Relaxed point defects in Y3BiO6 (R-3)

Each is one defect in a periodic cell, named by the atoms that it adds and removes. Nearby atoms may have rearranged, and its site needn't be the most stable one. Unless it was free, the lattice is the bulk crystal's, which may come from another functional.

Pt in place of one Y atom (Bi6O36PtY17, charge +1), loosely relaxed in r2SCAN:
60
Lattice="4.843 -8.3884 0 -4.843 -8.3884 0 0 0 -11.4793" pbc="T T T"
O -1.084 -13.395 -10.808
O -0.855 -9.172 -10.694
O 2.081 -11.375 -10.637
Y 0.904 -7.739 -10.052
Y -2.397 -5.228 -10.053
Y 1.488 -3.671 -10.039
O 0.651 -1.49 -10.016
Bi -0.052 -11.149 -9.672
O 3.139 -7.936 -9.726
O -3.823 -6.905 -9.518
O -1.021 -6.871 -9.272
O -0.595 -3.951 -9.274
Pt -0.848 -14.524 -9.074
Y 3.427 -10.229 -9.103
Y -2.475 -8.663 -9.043
O 1.953 -5.67 -8.967
O 0.501 -13.002 -8.459
O -2.073 -10.909 -8.483
O 1.143 -9.606 -8.536
Bi 0.031 -5.542 -7.611
O -0.768 -15.079 -7.059
O 3.641 -10.132 -6.901
O -2.776 -8.634 -6.842
Y 0.871 -13.44 -6.284
Y 1.452 -9.338 -6.283
Y -2.358 -10.903 -6.243
O 0.629 -7.203 -6.165
O -1.703 -5.35 -6.15
O 1.029 -4.259 -6.019
Bi 0.016 -0.048 -5.783
O -1.053 -12.633 -5.441
O 1.68 -11.448 -5.389
O -0.635 -9.625 -5.424
Y -1.462 -7.511 -5.27
Y 2.362 -5.963 -5.276
Y -0.919 -3.366 -5.191
O 2.711 -8.225 -4.668
O -3.629 -6.686 -4.68
O 0.895 -1.922 -4.566
Bi -0.013 -11.209 -3.808
O -1.205 -7.294 -3.062
O 2.006 -5.821 -3.091
O -0.881 -3.631 -2.967
Y 2.45 -8.089 -2.461
Y -3.354 -6.477 -2.48
O 1.058 -9.857 -2.263
Y 0.921 -2.196 -2.335
O 0.67 -12.771 -2.248
O -1.693 -10.937 -2.17
Bi 0.003 -5.587 -1.895
O -0.629 -15.239 -1.817
Y -1.465 -13.17 -1.462
O -3.163 -8.578 -1.487
Y 2.378 -11.497 -1.375
O 3.807 -9.673 -1.363
Y -0.911 -8.94 -1.409
O 0.913 -7.452 -0.772
O -2.094 -5.404 -0.732
O 1.253 -3.947 -0.75
Bi -0.024 -16.568 -0.007

Pt in place of one Y atom (Bi6O36PtY17, charge +3), loosely relaxed in r2SCAN:
60
Lattice="4.843 -8.3884 0 -4.843 -8.3884 0 0 0 -11.4793" pbc="T T T"
Bi -0.031 -16.538 -11.446
O -0.78 -13.697 -10.904
O 2.019 -11.348 -10.661
O -0.861 -9.189 -10.727
Y 0.91 -7.744 -10.087
Y -2.494 -5.227 -10.067
Y 1.413 -3.575 -10.028
O 0.606 -1.447 -9.983
Bi -0.081 -11.137 -9.673
O 3.148 -7.944 -9.713
O -3.833 -6.938 -9.37
O -1.014 -6.84 -9.318
O -0.646 -3.955 -9.283
Pt -0.848 -14.528 -9.054
Y 3.363 -10.241 -9.103
O 1.944 -5.622 -9.099
Y -2.443 -8.66 -9.018
O 1.072 -9.625 -8.516
O 0.481 -12.984 -8.431
O -2.097 -10.9 -8.44
Bi 0.033 -5.535 -7.676
O -0.886 -14.894 -6.949
O 3.507 -10.201 -6.872
O -2.619 -8.648 -6.789
Y 0.868 -13.465 -6.268
Y 1.466 -9.318 -6.261
Y -2.389 -10.862 -6.204
O 0.621 -7.227 -6.152
O -1.72 -5.316 -6.157
O 1.067 -4.244 -6.014
Bi 0.006 -0.029 -5.837
Y -1.456 -7.46 -5.252
Y 2.344 -5.97 -5.263
O -0.994 -12.525 -5.19
O 1.605 -11.438 -5.181
O -0.601 -9.7 -5.167
Y -0.891 -3.379 -5.184
O 2.803 -8.209 -4.704
O -3.64 -6.756 -4.71
O 0.806 -1.861 -4.59
Bi 0.003 -11.214 -3.814
O 1.941 -5.849 -3.051
O -1.166 -7.189 -3.026
O -0.813 -3.677 -2.938
O 0.636 -12.71 -2.466
O -1.595 -10.973 -2.452
O 1.029 -9.934 -2.455
Y 2.482 -8.097 -2.496
Y -3.349 -6.52 -2.495
Y 0.913 -2.18 -2.346
O -0.615 -15.267 -1.896
Bi 0.025 -5.588 -1.844
O -3.126 -8.614 -1.511
Y -1.441 -13.236 -1.449
Y 2.401 -11.517 -1.375
O 3.788 -9.681 -1.353
Y -0.897 -8.926 -1.435
O 0.935 -7.58 -0.827
O -2.236 -5.365 -0.78
O 1.434 -3.84 -0.753

Pt in place of one Y atom (Bi6O36PtY17, charge -1), loosely relaxed in r2SCAN:
60
Lattice="4.843 -8.3884 0 -4.843 -8.3884 0 0 0 -11.4793" pbc="T T T"
Bi -0.035 -16.675 -11.358
O -1.24 -12.882 -10.659
O 2.008 -11.498 -10.662
O -0.814 -9.35 -10.679
O 2.933 -8.597 -10.264
Y 0.959 -7.841 -10.091
O -3.455 -7.17 -10.118
Y -2.354 -5.34 -10.092
Y 1.48 -3.665 -10.032
O 0.633 -1.581 -9.882
Bi 0.005 -11.2 -9.499
O -0.609 -4.055 -9.27
O 1.802 -5.898 -9.225
Y 3.357 -10.351 -9.089
O -0.941 -6.96 -9.102
Y -2.407 -8.706 -9.042
Pt -1.073 -13.911 -8.819
O 0.91 -13.23 -8.463
O -2.107 -10.902 -8.387
O 1.172 -9.517 -8.374
Bi 0.065 -5.591 -7.641
O -0.954 -14.794 -6.94
O 3.646 -10.074 -6.868
O -2.778 -8.557 -6.83
Y 0.881 -13.419 -6.263
Y -2.381 -10.835 -6.196
Y 1.462 -9.269 -6.215
O -1.695 -5.345 -6.139
O 0.631 -7.159 -6.04
O 1.054 -4.193 -5.954
Bi 4.821 -8.37 -5.813
O 1.68 -11.423 -5.461
O -1.042 -12.51 -5.357
O -0.653 -9.575 -5.364
Y -1.488 -7.46 -5.243
Y 2.379 -5.88 -5.222
Y -0.93 -3.349 -5.242
O 2.776 -8.178 -4.592
O -3.663 -6.651 -4.615
O 0.811 -1.773 -4.624
Bi 0.022 -11.176 -3.797
O -1.217 -7.259 -3.052
O -0.907 -3.659 -3.063
O 2.104 -5.762 -3.032
Y 2.48 -8.057 -2.371
Y -3.393 -6.485 -2.396
Y 0.881 -2.161 -2.403
O -1.699 -10.933 -2.274
O 0.639 -12.746 -2.199
O 1.039 -9.802 -2.189
Bi -0.007 -5.562 -1.945
O -0.657 -15.149 -1.588
O 3.797 -9.726 -1.598
O -3.153 -8.611 -1.598
Y -1.487 -13.073 -1.396
Y 2.382 -11.468 -1.377
Y -0.937 -8.933 -1.401
O 0.795 -7.415 -0.804
O -2.025 -5.374 -0.827
O 1.202 -3.86 -0.762

Pt in place of one Y atom (Bi6O36PtY17, charge -3), loosely relaxed in r2SCAN:
60
Lattice="4.843 -8.3884 0 -4.843 -8.3884 0 0 0 -11.4793" pbc="T T T"
Bi -0.043 -16.603 -11.308
O -1.2 -12.42 -10.97
O 1.978 -11.533 -10.689
O -0.856 -9.302 -10.665
O 2.878 -8.733 -10.427
Y 1.551 -3.641 -10.151
Y 0.93 -7.9 -10.104
Y -2.288 -5.332 -9.996
O 0.629 -1.525 -9.954
O -3.535 -7.097 -9.918
O 1.607 -5.832 -9.863
Bi 0.019 -11.342 -9.484
O -0.548 -4.009 -9.307
Y 3.331 -10.387 -9.1
Y -2.407 -8.721 -9.031
O -0.939 -7.006 -9.003
O -2.16 -10.973 -8.381
O 1.22 -9.508 -8.391
O 1.313 -12.859 -8.335
Pt 2.842 -6.173 -8.259
Bi 0.203 -5.588 -7.654
O 3.691 -10.057 -6.874
O -2.799 -8.593 -6.811
O -0.738 -14.847 -6.701
Y 0.976 -13.378 -6.28
Y 1.493 -9.223 -6.274
Y -2.377 -10.873 -6.2
O 0.609 -7.139 -5.96
O -1.636 -5.346 -6.038
O 1.063 -4.21 -5.896
Bi -4.824 -8.384 -5.711
O -0.627 -9.58 -5.458
O 1.721 -11.371 -5.448
O -0.999 -12.489 -5.335
Y -1.474 -7.465 -5.243
Y 2.415 -5.9 -5.218
Y -0.902 -3.353 -5.237
O 2.75 -8.201 -4.553
O -3.61 -6.671 -4.582
O 0.876 -1.85 -4.578
Bi 0.066 -11.11 -3.852
O -0.942 -3.624 -3.059
O -1.242 -7.339 -3.047
O 2.056 -5.787 -3.046
O -1.714 -10.9 -2.371
Y -3.376 -6.489 -2.382
Y 0.863 -2.152 -2.383
O 0.689 -12.735 -2.31
Y 2.47 -8.051 -2.338
O 1.056 -9.817 -2.138
Bi -0.022 -5.58 -1.956
O -0.652 -15.115 -1.647
O 3.817 -9.691 -1.571
Y -1.46 -13.009 -1.511
O -3.169 -8.609 -1.512
Y 2.385 -11.468 -1.37
Y -0.948 -8.972 -1.376
O 0.74 -7.434 -0.862
O 1.149 -3.862 -0.885
O -2.037 -5.4 -0.794

Pt in place of one Y atom (Bi6O36PtY17, charge -2, atomic moments summing to 1 μB), loosely relaxed in r2SCAN:
60
Lattice="4.843 -8.3884 0 -4.843 -8.3884 0 0 0 -11.4793" pbc="T T T"
Bi -0.045 -16.588 -11.297
O -1.218 -12.411 -10.966
O 1.981 -11.51 -10.691
O -0.865 -9.292 -10.667
O 2.885 -8.667 -10.354
Y 1.525 -3.612 -10.168
Y 0.894 -7.913 -10.109
Y -2.308 -5.322 -10.01
O 0.623 -1.531 -9.951
O -3.541 -7.096 -9.884
O 1.696 -5.837 -9.774
Bi 0.009 -11.338 -9.488
O -0.545 -4.03 -9.288
Y 3.32 -10.387 -9.096
Y -2.412 -8.736 -9.024
O -0.944 -6.987 -8.994
O -2.167 -11.002 -8.384
O 1.211 -9.489 -8.387
O 1.313 -12.846 -8.339
Pt 2.942 -6.199 -8.289
Bi 0.163 -5.58 -7.639
O 3.694 -10.06 -6.871
O -2.787 -8.609 -6.81
O -0.751 -14.801 -6.748
Y 1.006 -13.359 -6.284
Y 1.496 -9.242 -6.267
Y -2.362 -10.873 -6.213
O -1.598 -5.354 -6.103
O 0.634 -7.146 -5.976
O 1.075 -4.202 -5.876
Bi -4.809 -8.399 -5.733
O -0.621 -9.588 -5.455
O -0.995 -12.517 -5.357
O 1.736 -11.387 -5.443
Y -1.459 -7.483 -5.244
Y 2.401 -5.903 -5.18
Y -0.898 -3.346 -5.231
O 2.799 -8.199 -4.564
O -3.601 -6.689 -4.618
O 0.832 -1.781 -4.6
Bi 0.06 -11.133 -3.844
O -1.243 -7.335 -3.054
O -0.929 -3.618 -3.062
O 2.046 -5.799 -3.039
O -1.733 -10.91 -2.396
Y -3.386 -6.499 -2.401
Y 0.845 -2.141 -2.373
O 0.676 -12.747 -2.313
Y 2.468 -8.055 -2.34
O 1.047 -9.823 -2.148
Bi -0.034 -5.583 -1.953
O -0.658 -15.117 -1.643
Y -1.471 -13.016 -1.508
O 3.796 -9.696 -1.541
O -3.173 -8.61 -1.518
Y 2.379 -11.483 -1.375
Y -0.96 -8.976 -1.394
O 1.136 -3.861 -0.881
O 0.736 -7.438 -0.845
O -2.049 -5.406 -0.8

Pt in place of one Y atom (Bi6O36PtY17, atomic moments summing to 0.9 μB), loosely relaxed in r2SCAN:
60
Lattice="4.843 -8.3884 0 -4.843 -8.3884 0 0 0 -11.4793" pbc="T T T"
Bi -0.027 -16.71 -11.417
O -0.786 -9.365 -10.657
O -1.221 -12.854 -10.636
O 1.988 -11.492 -10.65
O 2.981 -8.554 -10.338
O -3.462 -7.199 -10.269
Y 0.964 -7.813 -10.081
Y -2.355 -5.327 -10.103
Y 1.474 -3.687 -10.038
O 0.626 -1.556 -9.993
Bi 0.001 -11.198 -9.47
O -0.62 -4.028 -9.263
O 1.796 -5.882 -9.21
Y 3.353 -10.333 -9.1
Y -2.418 -8.706 -9.066
O -0.977 -6.952 -9.142
Pt -1.072 -13.911 -8.805
O 0.922 -13.289 -8.471
O -2.168 -10.884 -8.423
O 1.235 -9.463 -8.411
Bi 0.041 -5.589 -7.618
O -0.959 -14.799 -6.931
O 3.658 -10.074 -6.881
O -2.786 -8.549 -6.85
Y 0.881 -13.428 -6.257
Y -2.396 -10.841 -6.215
Y 1.468 -9.254 -6.225
O -1.701 -5.349 -6.111
O 0.622 -7.154 -6.025
O 1.043 -4.206 -5.96
Bi 4.821 -8.369 -5.809
O 1.67 -11.415 -5.472
O -0.657 -9.588 -5.388
O -1.045 -12.501 -5.348
Y -1.499 -7.476 -5.231
Y 2.386 -5.886 -5.218
Y -0.939 -3.34 -5.242
O 2.77 -8.195 -4.576
O -3.671 -6.657 -4.591
O 0.826 -1.777 -4.623
Bi 0.019 -11.172 -3.819
O -1.269 -7.318 -3.021
O 2.175 -5.792 -3.002
O -0.917 -3.589 -3.045
Y 2.464 -8.049 -2.365
Y -3.375 -6.48 -2.383
Y 0.89 -2.195 -2.415
O -1.704 -10.927 -2.261
O 0.638 -12.764 -2.2
O 1.058 -9.795 -2.166
Bi -0.004 -5.566 -1.973
O -0.636 -15.194 -1.476
O 3.842 -9.695 -1.509
O -3.201 -8.626 -1.499
Y -1.473 -13.065 -1.375
Y 2.371 -11.472 -1.371
Y -0.925 -8.951 -1.379
O 0.767 -7.387 -0.803
O -1.987 -5.346 -0.839
O 1.201 -3.913 -0.78

Pt in place of one Y atom (Bi6O36PtY17, charge +2, atomic moments summing to 0.9 μB), loosely relaxed in r2SCAN:
60
Lattice="4.843 -8.3884 0 -4.843 -8.3884 0 0 0 -11.4793" pbc="T T T"
Bi -0.031 -16.534 -11.476
O -0.798 -13.681 -10.903
O -0.852 -9.181 -10.707
O 2.029 -11.361 -10.649
Y 0.909 -7.732 -10.072
Y -2.468 -5.232 -10.049
Y 1.408 -3.593 -10.023
O 0.616 -1.457 -9.993
Bi -0.08 -11.145 -9.682
O 3.141 -7.944 -9.711
O -3.828 -6.937 -9.407
O -1.016 -6.848 -9.298
O -0.645 -3.942 -9.275
Pt -0.841 -14.536 -9.063
Y 3.375 -10.22 -9.104
O 1.958 -5.627 -9.085
Y -2.458 -8.656 -9.028
O -2.098 -10.897 -8.454
O 1.086 -9.635 -8.527
O 0.486 -12.995 -8.45
Bi 0.034 -5.539 -7.644
O -0.859 -14.969 -6.987
O 3.572 -10.154 -6.889
O -2.701 -8.641 -6.812
Y 0.867 -13.454 -6.278
Y 1.459 -9.326 -6.27
Y -2.378 -10.879 -6.214
O 0.622 -7.216 -6.172
O -1.707 -5.323 -6.176
O 1.045 -4.247 -6.017
Bi 0.007 -0.029 -5.811
O -1.028 -12.58 -5.322
O 1.648 -11.446 -5.294
O -0.622 -9.649 -5.296
Y -1.46 -7.477 -5.267
Y 2.354 -5.964 -5.277
Y -0.902 -3.369 -5.184
O 2.752 -8.218 -4.69
O -3.623 -6.713 -4.695
O 0.844 -1.883 -4.571
Bi -0.011 -11.215 -3.808
O 1.98 -5.839 -3.068
O -1.179 -7.241 -3.046
O -0.844 -3.652 -2.95
Y 2.464 -8.099 -2.489
Y -3.338 -6.498 -2.488
O 0.658 -12.75 -2.349
O -1.65 -10.95 -2.297
O 1.047 -9.894 -2.349
Y 0.913 -2.187 -2.334
O -0.613 -15.272 -1.89
Bi 0.022 -5.586 -1.866
O -3.14 -8.596 -1.487
Y -1.439 -13.222 -1.448
Y 2.39 -11.505 -1.376
Y -0.897 -8.928 -1.417
O 3.797 -9.675 -1.342
O 0.931 -7.511 -0.798
O -2.159 -5.379 -0.746
O 1.357 -3.903 -0.732
